Relaxed surfaces of Ni2Zn3Si (Fd-3m)

Miller indices refer to the conventional cell with roughly a = 10.6 Å. A slab's termination, or an adsorbate's site, needn't be the most stable one. Unless it was free, the lattice is the bulk crystal's, which may come from another functional.

A (100) slab (16 Ni, 8 Si and 24 Zn atoms), relaxed in RPBE with the first 31 atoms held:
48
Lattice="7.6631 0 0 0 7.6631 0 0 0 24.1362" pbc="T T F"
Zn 1.916 3.832 6.118
Ni 1.916 1.265 6.172
Ni 1.916 6.398 6.172
Si 3.837 0 6.344
Si 7.658 0 6.344
Ni 5.747 1.28 6.84
Zn 5.747 3.832 6.791
Ni 5.747 6.383 6.84
Zn 0.307 2.386 7.665
Zn 3.525 2.386 7.665
Zn 0.307 5.278 7.665
Zn 3.525 5.278 7.665
Zn 1.916 0 8.499
Ni 4.427 0 8.702
Ni 7.068 0 8.702
Si 5.747 1.916 9.123
Si 5.747 5.747 9.123
Ni 4.427 3.832 9.544
Ni 7.068 3.832 9.544
Zn 1.916 3.832 9.796
Zn 0.482 1.434 10.478
Zn 3.35 1.434 10.478
Zn 0.482 6.229 10.478
Zn 3.35 6.229 10.478
Zn 5.747 0 11.159
Ni 5.747 2.511 11.411
Ni 5.747 5.152 11.411
Si 0 3.832 11.832
Si 3.832 3.832 11.832
Ni 1.916 2.511 12.253
Ni 1.916 5.152 12.253
Zn 1.916 0 12.535
Zn 4.272 1.391 13.108
Zn 7.222 1.391 13.108
Zn 4.272 6.273 13.108
Zn 7.222 6.273 13.108
Zn 5.747 3.832 13.795
Ni 0.629 3.832 14.149
Ni 3.202 3.832 14.149
Si 1.916 1.909 14.653
Si 1.916 5.755 14.653
Ni 0.614 0 14.951
Ni 3.218 0 14.951
Zn 5.747 0 15.528
Zn 4.402 2.249 15.702
Zn 7.092 2.249 15.702
Zn 4.402 5.414 15.702
Zn 7.092 5.414 15.702

A (100) slab with CO added as an adsorbate (1 C, 16 Ni, 1 O, 8 Si and 24 Zn atoms), relaxed in RPBE with the first 31 atoms held:
50
Lattice="7.6631 0 0 0 7.6631 0 0 0 24.1362" pbc="T T F"
Zn 4.402 2.248 5.937
Zn 7.093 2.248 5.937
Zn 4.402 5.415 5.937
Zn 7.093 5.415 5.937
Zn 5.747 0 6.115
Ni 0.614 0 6.688
Ni 3.217 0 6.688
Si 1.916 1.906 6.989
Si 1.916 5.757 6.989
Ni 0.629 3.832 7.488
Ni 3.202 3.832 7.488
Zn 5.747 3.832 7.842
Zn 4.272 1.39 8.529
Zn 7.223 1.39 8.529
Zn 4.272 6.273 8.529
Zn 7.223 6.273 8.529
Zn 1.916 0 9.13
Ni 1.916 2.511 9.383
Ni 1.916 5.152 9.383
Si 0 3.832 9.804
Si 3.832 3.832 9.804
Ni 5.747 2.511 10.225
Ni 5.747 5.152 10.225
Zn 5.747 0 10.478
Zn 0.482 1.434 11.159
Zn 3.35 1.434 11.159
Zn 0.482 6.229 11.159
Zn 3.35 6.229 11.159
Zn 1.916 3.832 11.84
Ni 4.427 3.832 12.092
Ni 7.068 3.832 12.092
Si 5.747 1.929 12.54
Si 5.748 5.761 12.518
Ni 4.436 0.03 12.936
Ni 7.059 0.031 12.937
Zn 1.916 7.584 13.123
Zn 0.391 2.322 13.874
Zn 3.44 2.32 13.873
Zn 0.33 5.237 13.979
Zn 3.503 5.237 13.98
Zn 5.748 3.845 14.533
Ni 5.748 6.36 14.783
Ni 5.747 1.265 14.988
Si 0.028 7.576 15.26
Si 3.803 7.576 15.26
Ni 1.916 1.202 15.437
Zn 1.919 3.754 15.529
Ni 1.916 6.312 15.511
C 5.745 2.054 16.578
O 5.742 2.444 17.671

A (100) slab with CO added as an adsorbate (1 C, 16 Ni, 1 O, 8 Si and 24 Zn atoms), relaxed in RPBE with the first 31 atoms held:
50
Lattice="7.6631 0 0 0 7.6631 0 0 0 24.1362" pbc="T T F"
Zn 1.916 3.832 6.118
Ni 1.916 1.265 6.172
Ni 1.916 6.398 6.172
Si 3.837 0 6.344
Si 7.658 0 6.344
Ni 5.747 1.28 6.84
Zn 5.747 3.832 6.791
Ni 5.747 6.383 6.84
Zn 0.307 2.386 7.665
Zn 3.525 2.386 7.665
Zn 0.307 5.278 7.665
Zn 3.525 5.278 7.665
Zn 1.916 0 8.499
Ni 4.427 0 8.702
Ni 7.068 0 8.702
Si 5.747 1.916 9.123
Si 5.747 5.747 9.123
Ni 4.427 3.832 9.544
Ni 7.068 3.832 9.544
Zn 1.916 3.832 9.796
Zn 0.482 1.434 10.478
Zn 3.35 1.434 10.478
Zn 0.482 6.229 10.478
Zn 3.35 6.229 10.478
Zn 5.747 0 11.159
Ni 5.747 2.511 11.411
Ni 5.747 5.152 11.411
Si 0 3.832 11.832
Si 3.832 3.832 11.832
Ni 1.916 2.511 12.253
Ni 1.916 5.152 12.253
Zn 1.916 0 12.509
Zn 4.27 1.395 13.099
Zn 4.27 6.269 13.099
Zn 7.242 1.364 13.157
Zn 7.242 6.3 13.157
Zn 5.718 3.831 13.756
Ni 0.609 3.832 14.143
Ni 3.18 3.832 14.148
Si 1.898 1.904 14.6
Si 1.899 5.76 14.6
Ni 3.182 0 14.898
Ni 0.579 0 15.331
Zn 5.652 0.001 15.475
Zn 4.353 2.274 15.704
Zn 6.993 2.34 15.696
Zn 6.992 5.324 15.696
Zn 4.353 5.39 15.703
C 0.673 7.661 17.117
O 0.821 7.661 18.27

A (100) slab (16 Ni, 8 Si and 24 Zn atoms), relaxed in RPBE with the first 31 atoms held:
48
Lattice="7.6631 0 0 0 7.6631 0 0 0 24.1362" pbc="T T F"
Zn 4.402 2.248 5.937
Zn 7.093 2.248 5.937
Zn 4.402 5.415 5.937
Zn 7.093 5.415 5.937
Zn 5.747 0 6.115
Ni 0.614 0 6.688
Ni 3.217 0 6.688
Si 1.916 1.906 6.989
Si 1.916 5.757 6.989
Ni 0.629 3.832 7.488
Ni 3.202 3.832 7.488
Zn 5.747 3.832 7.842
Zn 4.272 1.39 8.529
Zn 7.223 1.39 8.529
Zn 4.272 6.273 8.529
Zn 7.223 6.273 8.529
Zn 1.916 0 9.13
Ni 1.916 2.511 9.383
Ni 1.916 5.152 9.383
Si 0 3.832 9.804
Si 3.832 3.832 9.804
Ni 5.747 2.511 10.225
Ni 5.747 5.152 10.225
Zn 5.747 0 10.478
Zn 0.482 1.434 11.159
Zn 3.35 1.434 11.159
Zn 0.482 6.229 11.159
Zn 3.35 6.229 11.159
Zn 1.916 3.832 11.84
Ni 4.427 3.832 12.092
Ni 7.068 3.832 12.092
Si 5.747 1.939 12.56
Si 5.747 5.722 12.56
Ni 4.431 -0.001 12.898
Ni 7.064 -0.001 12.898
Zn 1.916 0.003 13.127
Zn 0.309 2.39 13.97
Zn 3.522 2.391 13.97
Zn 0.31 5.281 13.968
Zn 3.521 5.281 13.968
Ni 5.747 1.285 14.809
Ni 5.747 6.388 14.808
Zn 5.747 3.837 14.875
Si 3.835 0.004 15.271
Si 7.659 0.004 15.271
Ni 1.916 1.271 15.456
Zn 1.916 3.841 15.518
Ni 1.916 6.406 15.457
